Relaxed crystal structures

NaLi3Mo6Se8 (P1), relaxed in r2SCAN:
{"group": "P1", "cell": {"a": 7.019, "b": 7.089, "c": 7.024, "alpha": 95.64, "beta": 95.03, "gamma": 91.14}, "sites": [["Mo", "1a", 0.25, 0.954, 0.085], ["Mo", "1a", 0.0784, 0.2516, 0.9599], ["Mo", "1a", 0.9507, 0.0897, 0.2518], ["Mo", "1a", 0.7485, 0.054, 0.9153], ["Mo", "1a", 0.9219, 0.7566, 0.0435], ["Mo", "1a", 0.0478, 0.9181, 0.7496], ["Se", "1a", 0.2693, 0.2773, 0.2956], ["Se", "1a", 0.725, 0.7277, 0.7099], ["Se", "1a", 0.7848, 0.3887, 0.1278], ["Se", "1a", 0.1288, 0.796, 0.3747], ["Se", "1a", 0.3707, 0.1179, 0.7954], ["Se", "1a", 0.2173, 0.6205, 0.878], ["Se", "1a", 0.8687, 0.2131, 0.6257], ["Se", "1a", 0.6284, 0.8951, 0.1999], ["Li", "1a", 0.028, 0.5038, 0.527], ["Li", "1a", 0.5223, 0.084, 0.4862], ["Li", "1a", 0.5411, 0.4624, 0.8613], ["Na", "1a", 0.5029, 0.5897, 0.3658]]}

CaMo3Se4 (P-1), relaxed in r2SCAN:
{"group": "P-1", "cell": {"a": 7.023, "b": 7.358, "c": 7.173, "alpha": 83.61, "beta": 91.13, "gamma": 82.79}, "sites": [["Ca", "1a", 0, 0, 0], ["Ca", "1f", 0.5, 0, 0.5], ["Mo", "2i", 0.2474, 0.5812, 0.0484], ["Mo", "2i", 0.4259, 0.4686, 0.7519], ["Mo", "2i", 0.4541, 0.2605, 0.0839], ["Se", "2i", 0.1357, 0.3218, 0.8729], ["Se", "2i", 0.2209, 0.7898, 0.7216], ["Se", "2i", 0.2803, 0.3804, 0.3781], ["Se", "2i", 0.3626, 0.8625, 0.1936]]}

NaLiCaMo6Se8 (P1), relaxed in r2SCAN:
{"group": "P1", "cell": {"a": 7.018, "b": 7.024, "c": 7.46, "alpha": 82.57, "beta": 90.02, "gamma": 83.48}, "sites": [["Li", "1a", -0.0131, -0.0034, -0.0492], ["Na", "1a", 0.0406, 0.7296, 0.4332], ["Ca", "1a", 0.5026, 0.0048, 0.4982], ["Mo", "1a", 0.2461, 0.5824, 0.0462], ["Mo", "1a", 0.754, 0.414, 0.9535], ["Mo", "1a", 0.4255, 0.4653, 0.765], ["Mo", "1a", 0.5732, 0.5319, 0.2355], ["Mo", "1a", 0.4519, 0.2475, 0.0827], ["Mo", "1a", 0.5473, 0.7511, 0.9174], ["Se", "1a", 0.1358, 0.3031, 0.8867], ["Se", "1a", 0.8641, 0.6969, 0.1067], ["Se", "1a", 0.2259, 0.8076, 0.7372], ["Se", "1a", 0.7773, 0.1976, 0.2651], ["Se", "1a", 0.2774, 0.3739, 0.3704], ["Se", "1a", 0.7175, 0.6227, 0.6305], ["Se", "1a", 0.3577, 0.8696, 0.1933], ["Se", "1a", 0.6402, 0.1289, 0.8079]]}

Na3LiMo6Se8 (P1), relaxed in r2SCAN:
{"group": "P1", "cell": {"a": 7.063, "b": 7.206, "c": 7.303, "alpha": 95.55, "beta": 97.1, "gamma": 91.07}, "sites": [["Mo", "1a", 0.248, 0.957, 0.086], ["Mo", "1a", 0.0707, 0.2483, 0.9606], ["Mo", "1a", 0.951, 0.0889, 0.2408], ["Mo", "1a", 0.7461, 0.0506, 0.9145], ["Mo", "1a", 0.9227, 0.7596, 0.0379], ["Mo", "1a", 0.0431, 0.9197, 0.7587], ["Se", "1a", 0.2756, 0.279, 0.2892], ["Se", "1a", 0.7254, 0.7328, 0.7136], ["Se", "1a", 0.7783, 0.3808, 0.1106], ["Se", "1a", 0.1306, 0.8076, 0.3664], ["Se", "1a", 0.36, 0.1168, 0.8148], ["Se", "1a", 0.2112, 0.6238, 0.8828], ["Se", "1a", 0.8617, 0.2001, 0.6316], ["Se", "1a", 0.6332, 0.8853, 0.1861], ["Na", "1a", -0.0272, 0.508, 0.4859], ["Na", "1a", 0.4952, -0.0201, 0.5025], ["Na", "1a", 0.4822, 0.4281, 0.6596], ["Li", "1a", 0.4576, 0.5422, 0.1451]]}
